Relaxed structures: Cmc21 K2Se3(010) on I-4 Cu2ZnSnS4(001)

1 cell of K2Se3(010) on 2 of Cu2ZnSnS4(001), with [100] along [110]; the film is strained by +0.7% and +0.1% in the plane and −0.1% along its normal. The learned potential PET-MAD placed the film on the substrate, for up to three pairs of terminations. DFT then relaxed up to 6 Å on each side of the interface, with the rest of the substrate held and the rest of the film rigid, and the same atoms of each slab alone.

The interface (20 Cu, 20 K, 40 S, 30 Se, 10 Sn and 10 Zn atoms), relaxed in r2SCAN+rVV10:
130
Lattice="5.3958 5.3958 0 -5.3958 5.3958 0 0 0 64.8" pbc="T T F"
Sn -2.011 4.812 6.524
Cu -0.123 2.827 7.443
S 1.45 4.235 7.642
S 3.944 6.588 7.643
S -4.053 4.078 7.743
S -1.204 6.821 7.725
Zn 2.673 2.724 8.814
Cu 0.039 0.102 8.914
Zn 2.616 7.963 8.898
Cu -0.026 5.345 8.976
S -1.45 4.073 10.329
S 4.023 4.155 10.259
S 1.371 6.588 10.348
S -3.949 6.685 10.314
Sn -0.009 8.102 11.639
Sn 0.007 2.693 11.656
Cu -2.689 5.389 11.698
Cu 2.738 5.356 11.691
S -3.968 4.091 13.089
S 1.427 4.091 13.089
S -1.427 6.701 13.089
S 3.968 6.701 13.089
Zn 0 0 14.389
Cu -2.698 2.698 14.389
Cu 2.698 2.698 14.389
Zn 0 5.396 14.389
S 1.305 1.427 15.689
S -1.305 3.968 15.689
S 1.305 6.823 15.689
S -1.305 9.364 15.689
Cu 0 2.698 17.082
Sn -2.698 5.396 17.082
Sn 2.698 5.396 17.082
Cu 0 8.094 17.082
S -1.27 1.393 18.474
S 1.27 4.003 18.474
S -1.27 6.789 18.474
S 1.27 9.399 18.474
Cu 0 0 19.774
Zn -2.698 2.698 19.774
Zn 2.698 2.698 19.774
Cu 0 5.396 19.774
S -1.393 4.125 21.074
S 4.003 4.125 21.074
S -4.003 6.666 21.074
S 1.393 6.666 21.074
Sn 0 2.698 22.466
Cu -2.698 5.396 22.466
Cu 2.698 5.396 22.466
Sn 0 8.094 22.466
S -3.968 4.091 23.858
S 1.427 4.091 23.858
S -1.427 6.701 23.858
S 3.968 6.701 23.858
Zn 0 0 25.158
Cu -2.698 2.698 25.158
Cu 2.698 2.698 25.158
Zn 0 5.396 25.158
S 1.305 1.427 26.458
S -1.305 3.968 26.458
S 1.305 6.823 26.458
S -1.305 9.364 26.458
Cu 0.002 2.701 27.85
Cu -0.001 8.092 27.827
Sn -2.695 5.398 27.865
Sn 2.7 5.397 27.873
S -1.223 1.36 29.24
S 1.215 4.054 29.24
S -1.295 6.856 29.242
S 1.285 9.342 29.236
Zn -2.575 2.68 30.609
Zn 2.558 2.737 30.623
Cu -5.254 5.433 30.599
Cu -0.126 5.391 30.602
Cu -2.69 5.408 31.343
S -1.241 9.411 31.846
S 1.242 6.808 31.898
S 1.254 1.478 31.992
S -1.244 3.928 31.963
Sn 2.711 5.412 33.186
K -4.047 4.113 33.797
K -1.381 6.757 33.797
Se 1.571 3.892 35.075
Se 4.254 6.532 35.075
Se -0.784 3.498 35.502
Se -0.682 8.795 36.488
Se -3.79 3.863 37.029
Se -1.143 6.503 37.028
K 2.142 5.982 37.57
K 1.068 1.659 37.712
K -1.641 4.365 39.493
K -0.46 8.577 39.661
Se 1.604 3.869 40.283
Se 4.257 6.515 40.282
Se 1.942 6.178 40.812
Se -3.453 6.177 41.635
Se -3.788 3.867 42.164
Se -1.138 6.516 42.161
K -0.461 3.18 42.785
K 3.755 4.365 42.953
K 1.057 7.063 44.67
K -3.158 5.879 44.839
Se -1.094 1.171 45.461
Se 1.559 3.817 45.459
Se -0.756 3.48 45.989
Se -0.755 8.875 46.812
Se -1.09 6.565 47.341
Se 1.56 9.214 47.338
K 2.237 5.878 47.963
K 1.057 1.667 48.13
K -1.641 4.365 49.848
K -0.46 8.577 50.016
Se 1.604 3.869 50.638
Se 4.257 6.515 50.637
Se 1.942 6.178 51.166
Se -3.453 6.177 51.99
Se -3.788 3.867 52.519
Se -1.138 6.516 52.516
K -0.461 3.18 53.14
K 3.755 4.365 53.307
K 1.03 7.087 55.001
K -3.113 5.842 55.161
Se 1.566 3.818 55.849
Se -1.1 1.159 55.854
Se -0.755 3.479 56.365
Se -0.716 8.852 57.238
Se -3.802 3.804 57.733
Se -1.087 6.546 57.735
K 2.096 6.011 58.244
K 1.164 1.551 58.292

The strained slab of Cmc21 K2Se3(010) alone (20 K and 30 Se atoms), relaxed in r2SCAN+rVV10:
50
Lattice="5.3958 5.3958 0 -5.3958 5.3958 0 0 0 38.4" pbc="T T F"
K 1.163 6.972 7.33
K -3.273 6.007 7.371
Se -1.067 1.148 7.869
Se 1.593 3.805 7.867
Se -0.73 3.471 8.335
Se -0.768 8.9 9.266
Se -1.078 6.566 9.767
Se 1.566 9.211 9.768
K 2.287 5.844 10.425
K 1.028 1.71 10.565
K -1.635 4.37 12.294
K -0.454 8.582 12.462
Se 1.61 3.874 13.085
Se 4.263 6.519 13.083
Se 1.948 6.183 13.613
Se -3.448 6.182 14.436
Se -3.782 3.871 14.965
Se -1.132 6.521 14.962
K -0.455 3.185 15.586
K 3.761 4.369 15.754
K 1.063 7.067 17.471
K -3.152 5.884 17.64
Se -1.088 1.176 18.262
Se 1.565 3.821 18.261
Se -0.75 3.485 18.79
Se -0.75 8.879 19.614
Se -1.084 6.569 20.142
Se 1.566 9.219 20.139
K 2.243 5.883 20.764
K 1.063 1.671 20.931
K -1.635 4.37 22.649
K -0.454 8.582 22.817
Se 1.61 3.874 23.439
Se 4.263 6.519 23.438
Se 1.948 6.183 23.967
Se -3.448 6.182 24.791
Se -3.782 3.871 25.32
Se -1.132 6.521 25.317
K -0.455 3.185 25.941
K 3.761 4.369 26.108
K 1.036 7.092 27.802
K -3.108 5.846 27.962
Se 1.572 3.823 28.65
Se -1.095 1.163 28.655
Se -0.749 3.484 29.166
Se -0.711 8.857 30.039
Se -3.796 3.808 30.535
Se -1.082 6.55 30.536
K 2.101 6.015 31.045
K 1.169 1.556 31.093

The interface (20 Cu, 20 K, 40 S, 30 Se, 10 Sn and 10 Zn atoms), relaxed in r2SCAN+rVV10:
130
Lattice="5.3958 5.3958 0 -5.3958 5.3958 0 0 0 64.8" pbc="T T F"
Cu 2.668 2.717 6.681
Zn 0.033 10.752 6.853
S -1.291 3.991 7.241
S 1.276 6.786 7.236
S 1.306 1.464 7.636
S -1.312 9.31 7.632
Sn -2.445 5.202 8.828
Sn 2.458 5.595 8.818
Cu 0.237 7.917 8.85
Cu -0.228 2.874 8.853
S -1.304 1.371 10.224
S 1.247 4.002 10.222
S -1.238 6.794 10.228
S 1.303 9.428 10.22
Zn -2.701 2.701 11.53
Zn 2.698 2.699 11.502
Cu 0.001 5.392 11.545
Cu 5.391 5.397 11.514
S -1.393 4.125 12.821
S 4.003 4.125 12.821
S -4.003 6.666 12.821
S 1.393 6.666 12.821
Sn 0 2.698 14.213
Cu -2.698 5.396 14.213
Cu 2.698 5.396 14.213
Sn 0 8.094 14.213
S -3.968 4.091 15.606
S 1.427 4.091 15.606
S -1.427 6.701 15.606
S 3.968 6.701 15.606
Zn 0 0 16.905
Cu -2.698 2.698 16.905
Cu 2.698 2.698 16.905
Zn 0 5.396 16.905
S 1.305 1.427 18.205
S -1.305 3.968 18.205
S 1.305 6.823 18.205
S -1.305 9.364 18.205
Cu 0 2.698 19.598
Sn -2.698 5.396 19.598
Sn 2.698 5.396 19.598
Cu 0 8.094 19.598
S -1.27 1.393 20.99
S 1.27 4.003 20.99
S -1.27 6.789 20.99
S 1.27 9.399 20.99
Cu 0 0 22.29
Zn -2.698 2.698 22.29
Zn 2.698 2.698 22.29
Cu 0 5.396 22.29
S -1.393 4.125 23.59
S 4.003 4.125 23.59
S -4.003 6.666 23.59
S 1.393 6.666 23.59
Sn 0 2.698 24.982
Cu -2.698 5.396 24.982
Cu 2.698 5.396 24.982
Sn 0 8.094 24.982
S -3.968 4.091 26.375
S 1.427 4.091 26.375
S -1.427 6.701 26.375
S 3.968 6.701 26.375
Zn 0 0.002 27.675
Cu -2.695 2.7 27.677
Cu 2.702 2.701 27.669
Zn 0.003 5.398 27.675
S 1.286 1.456 28.965
S -1.297 3.962 28.987
S 1.31 6.83 28.987
S -1.288 9.344 28.97
Sn 2.646 5.318 30.349
Sn -2.641 5.48 30.328
Cu 0.002 2.718 30.408
Cu 0.022 8.089 30.396
S -1.253 1.3 31.745
S 1.24 9.535 31.736
S 1.371 3.886 31.83
S -1.344 6.896 31.794
Zn -2.696 2.732 32.678
Cu 0.048 5.428 32.67
K 3.494 4.659 34.105
K -3.314 6.18 34.091
Se 0.174 5.555 35.05
Se -2.657 2.819 35.096
Se 0.388 7.893 35.51
Se 0.45 2.517 36.352
Se 0.098 0.181 36.794
Se 2.772 2.825 36.837
K -1.976 4.958 37.464
K 2.288 6.032 37.624
K -0.428 8.777 39.336
K 0.754 2.198 39.504
Se -2.578 2.885 40.126
Se 0.075 5.531 40.125
Se -2.241 5.195 40.655
Se 3.156 5.193 41.478
Se 0.075 0.137 42.004
Se 2.821 2.883 42.007
K 0.753 7.593 42.628
K -0.427 3.381 42.796
K -3.126 6.079 44.513
K 3.451 4.896 44.682
Se -2.623 2.833 45.302
Se 0.12 5.583 45.304
Se 0.457 7.893 45.832
Se 0.458 2.495 46.656
Se 0.123 0.185 47.184
Se 2.773 2.835 47.181
K -1.945 4.895 47.806
K 2.27 6.079 47.973
K -0.428 8.777 49.691
K 0.754 2.198 49.859
Se -2.578 2.885 50.481
Se 0.075 5.531 50.48
Se -2.241 5.195 51.009
Se 3.156 5.193 51.833
Se 0.075 0.137 52.358
Se 2.821 2.883 52.361
K 0.753 7.593 52.983
K -0.427 3.381 53.15
K -3.152 6.103 54.843
K 3.496 4.858 55.004
Se -2.616 2.834 55.692
Se 0.113 5.571 55.697
Se 0.459 7.891 56.208
Se 0.497 2.473 57.081
Se 0.126 0.166 57.578
Se 2.807 2.82 57.576
K -2.087 5.027 58.087
K 2.377 5.963 58.135

The interface (20 Cu, 20 K, 40 S, 30 Se, 10 Sn and 10 Zn atoms), relaxed in r2SCAN+rVV10:
130
Lattice="5.3958 5.3958 0 -5.3958 5.3958 0 0 0 67.2" pbc="T T F"
Sn -2.011 4.812 7.184
Cu -0.123 2.827 8.103
S 1.45 4.235 8.302
S 3.944 6.588 8.303
S -4.053 4.078 8.404
S -1.204 6.821 8.385
Zn 2.673 2.724 9.474
Cu 0.039 0.102 9.575
Cu -0.026 5.345 9.636
Zn 2.616 7.963 9.559
S 4.023 4.155 10.92
S -1.45 4.073 10.99
S 1.371 6.588 11.009
S -3.949 6.685 10.974
Sn 0.007 2.693 12.316
Sn -0.009 8.102 12.3
Cu -2.689 5.389 12.358
Cu 2.738 5.356 12.352
S -3.968 4.091 13.75
S 1.427 4.091 13.75
S -1.427 6.701 13.75
S 3.968 6.701 13.75
Zn 0 0 15.05
Cu -2.698 2.698 15.05
Cu 2.698 2.698 15.05
Zn 0 5.396 15.05
S 1.305 1.427 16.35
S -1.305 3.968 16.35
S 1.305 6.823 16.35
S -1.305 9.364 16.35
Cu 0 2.698 17.742
Sn -2.698 5.396 17.742
Sn 2.698 5.396 17.742
Cu 0 8.094 17.742
S -1.27 1.393 19.135
S 1.27 4.003 19.135
S -1.27 6.789 19.135
S 1.27 9.399 19.135
Cu 0 0 20.434
Zn -2.698 2.698 20.434
Zn 2.698 2.698 20.434
Cu 0 5.396 20.434
S -1.393 4.125 21.734
S 4.003 4.125 21.734
S -4.003 6.666 21.734
S 1.393 6.666 21.734
Sn 0 2.698 23.127
Cu -2.698 5.396 23.127
Cu 2.698 5.396 23.127
Sn 0 8.094 23.127
S -3.968 4.091 24.519
S 1.427 4.091 24.519
S -1.427 6.701 24.519
S 3.968 6.701 24.519
Zn 0 0 25.819
Cu -2.698 2.698 25.819
Cu 2.698 2.698 25.819
Zn 0 5.396 25.819
S 1.305 1.427 27.119
S -1.305 3.968 27.119
S 1.305 6.823 27.119
S -1.305 9.364 27.119
Sn -2.688 5.411 28.472
Sn 2.693 5.382 28.536
Cu -0.032 8.06 28.453
Cu 0.01 2.702 28.605
S -1.265 6.764 29.845
S 1.216 9.441 29.752
S -1.319 1.361 30
S 1.348 4.006 30.042
Zn 2.545 8.175 31.125
Cu 0.103 5.529 31.239
Cu -0.018 10.672 31.236
Zn -2.544 8.062 31.317
S -1.351 4.085 32.354
S -4.049 6.674 32.491
S 0.834 7.29 32.494
S -0.643 8.872 32.551
Cu -2.427 5.553 33.568
Sn -0.722 2.099 33.685
Se 2.823 3.296 34.968
Se -1.792 6.491 35.575
K 1.501 6.59 35.572
Se 0.578 3.413 35.773
K -5.082 5.189 35.894
K -1.455 4.12 38.123
K 2.82 2.896 38.208
Se 3.49 6.194 38.608
Se 0.742 8.859 38.662
Se 0.388 0.395 39.157
Se 0.436 5.859 40.132
Se -1.889 6.19 40.648
Se 0.761 3.541 40.651
K -2.566 2.855 41.273
K 4.01 4.039 41.44
K 1.312 1.341 43.157
K 0.131 5.553 43.326
Se 3.463 6.241 43.948
Se 0.81 8.887 43.947
Se -2.271 3.155 44.476
Se 3.124 3.153 45.3
Se 0.809 3.492 45.825
Se -1.937 6.239 45.828
K 0.132 0.157 46.45
K 1.312 6.737 46.617
K -1.386 4.039 48.335
K 2.829 2.855 48.503
Se 3.508 6.189 49.124
Se 0.765 8.939 49.125
Se 0.427 0.457 49.653
Se 0.427 5.851 50.477
Se 0.761 3.541 51.006
Se -1.889 6.19 51.003
K -2.566 2.855 51.627
K 4.01 4.039 51.794
K 1.312 1.341 53.512
K 0.131 5.553 53.68
Se 3.463 6.241 54.302
Se 0.81 8.887 54.301
Se -2.271 3.155 54.831
Se 3.107 3.137 55.717
Se 0.803 3.495 56.269
Se -1.93 6.232 56.271
K 0.112 0.141 56.789
K 1.306 6.741 56.832
K -1.546 3.874 58.597
K 2.9 2.929 58.981
Se 3.396 6.17 59.375
Se 0.762 8.84 59.391
Se 0.215 0.263 60.03

The strained slab of Cmc21 K2Se3(010) alone (20 K and 30 Se atoms), relaxed in r2SCAN+rVV10:
50
Lattice="5.3958 5.3958 0 -5.3958 5.3958 0 0 0 38.4" pbc="T T F"
Se 2.868 2.889 6.601
Se 0.696 3.46 7.378
Se -1.943 6.116 7.374
K 0.22 0.228 7.67
K 1.168 6.568 8.064
K 2.835 2.848 9.846
K -1.381 4.032 9.826
Se 3.514 6.169 10.441
Se 0.762 8.918 10.443
Se 0.429 0.437 10.953
Se 0.447 5.851 11.864
Se 0.779 3.535 12.38
Se -1.871 6.184 12.377
K -2.549 2.849 13.002
K 4.027 4.033 13.169
K 1.33 1.335 14.887
K 0.148 5.547 15.055
Se 3.48 6.235 15.677
Se 0.827 8.88 15.676
Se -2.253 3.148 16.205
Se 3.142 3.147 17.029
Se 0.827 3.486 17.555
Se -1.919 6.233 17.558
K 0.149 0.151 18.179
K 1.33 6.731 18.346
K -1.368 4.033 20.064
K 2.846 2.849 20.232
Se 3.525 6.183 20.853
Se 0.782 8.933 20.854
Se 0.445 0.451 21.383
Se 0.444 5.845 22.206
Se 0.779 3.535 22.735
Se -1.871 6.184 22.732
K -2.549 2.849 23.356
K 4.027 4.033 23.524
K 1.33 1.335 25.241
K 0.148 5.547 25.41
Se 3.48 6.235 26.032
Se 0.827 8.88 26.03
Se -2.253 3.148 26.56
Se 3.124 3.131 27.446
Se 0.82 3.489 27.999
Se -1.913 6.226 28
K 0.13 0.134 28.518
K 1.323 6.735 28.561
K -1.528 3.868 30.327
K 2.918 2.923 30.711
Se 3.413 6.164 31.104
Se 0.78 8.834 31.12
Se 0.233 0.257 31.759
